Relaxed point defects in LiAlTe2 (I-42d)

Each is one defect in a periodic cell, named by the atoms that it adds and removes. Nearby atoms may have rearranged, and its site needn't be the most stable one. Unless it was free, the lattice is the bulk crystal's, which may come from another functional.

Zn in place of one Al atom (Al11Li12Te24Zn, charge +1), loosely relaxed in r2SCAN+rVV10:
48
Lattice="-9.5271 3.1757 -5.8806 -3.1757 9.5271 5.8806 3.1757 9.5271 -5.8806" pbc="T T T"
Li -6.423 9.465 -8.977
Te -5.33 11.708 -7.626
Te -7.392 13.707 -7.616
Te -7.954 7.905 -7.407
Al -6.295 6.478 -5.981
Li -9.534 9.508 -5.86
Al -6.391 19.038 -5.854
Li -3.141 15.881 -5.827
Li -3.027 9.452 -5.691
Zn -6.363 12.679 -5.236
Te -7.82 4.902 -4.586
Te 1.482 7.841 -4.599
Te -4.889 8.018 -4.396
Te -7.816 17.398 -4.399
Te -1.376 11.139 -4.325
Te -4.737 14.345 -4.281
Te -7.97 11.022 -4.232
Al 0.067 9.349 -3.052
Al -6.423 3.366 -3.04
Li -9.405 6.436 -3.007
Li -3.192 6.361 -2.954
Li -3.196 12.624 -2.87
Al -6.298 15.871 -2.898
Al 0.003 15.862 -2.94
Al -6.398 9.51 -2.838
Li -9.556 12.703 -2.816
Te -1.582 1.712 -1.515
Te -1.546 8.042 -1.476
Te -1.599 14.353 -1.519
Te -4.752 17.407 -1.47
Te -4.803 4.661 -1.449
Te -7.934 8.007 -1.356
Te -11.152 10.976 -1.429
Te -4.797 10.996 -1.389
Te -7.908 14.423 -1.449
Al -3.239 15.795 -0.086
Al -3.15 3.178 -0.03
Al -3.144 9.526 0.001
Li -6.436 12.657 0.079
Li -0.09 12.801 0.089
Te -1.689 4.74 1.486
Te -4.614 7.935 1.468
Te -1.645 11.084 1.484
Te -4.687 14.265 1.454
Te -8.177 11.098 1.594
Li -6.322 9.526 2.911
Al -3.154 12.716 2.902
Li -3.187 9.56 5.833

Zn in place of one Al atom (Al11Li12Te24Zn, charge +2, atomic moments summing to 0.6 μB), loosely relaxed in r2SCAN+rVV10:
48
Lattice="-9.5271 3.1757 -5.8806 -3.1757 9.5271 5.8806 3.1757 9.5271 -5.8806" pbc="T T T"
Li -6.388 9.481 -8.959
Te -7.369 13.687 -7.556
Te -5.304 11.69 -7.547
Te -7.942 7.919 -7.399
Al -6.324 6.473 -5.956
Al -6.379 19.017 -5.852
Li -3.015 9.452 -5.64
Zn -6.409 12.674 -5.176
Te -7.84 4.868 -4.573
Te 1.532 7.845 -4.617
Te -4.892 7.999 -4.385
Te -7.855 17.381 -4.44
Te -1.326 11.125 -4.314
Te -7.998 10.975 -4.188
Te -4.776 14.367 -4.246
Al -6.427 3.349 -3.02
Li -9.429 6.409 -2.998
Al 0.109 9.332 -3.045
Li -3.19 6.353 -2.938
Li -3.172 12.542 -2.907
Al -6.344 15.927 -2.862
Al -6.383 9.461 -2.805
Li -9.572 12.772 -2.823
Te -1.569 1.722 -1.552
Te -1.658 14.397 -1.593
Te -1.534 8.051 -1.482
Te -11.133 10.941 -1.473
Te -4.77 17.462 -1.473
Te -4.798 4.643 -1.442
Te -4.824 11.01 -1.387
Te -7.916 14.422 -1.422
Te -7.939 7.951 -1.332
Al -3.252 15.848 -0.092
Al -3.133 3.161 -0.047
Li -0.034 6.324 -0.001
Al -3.123 9.551 -0.022
Li -0.119 12.8 0.003
Li -6.258 6.336 0.074
Li -6.437 12.665 0.116
Te -4.607 7.973 1.442
Te -4.68 14.3 1.44
Te -1.675 4.726 1.466
Te -1.646 11.122 1.464
Te -8.19 11.089 1.59
Al -3.174 6.333 2.873
Li -6.317 9.545 2.891
Al -3.155 12.757 2.892
Li -3.172 9.573 5.776
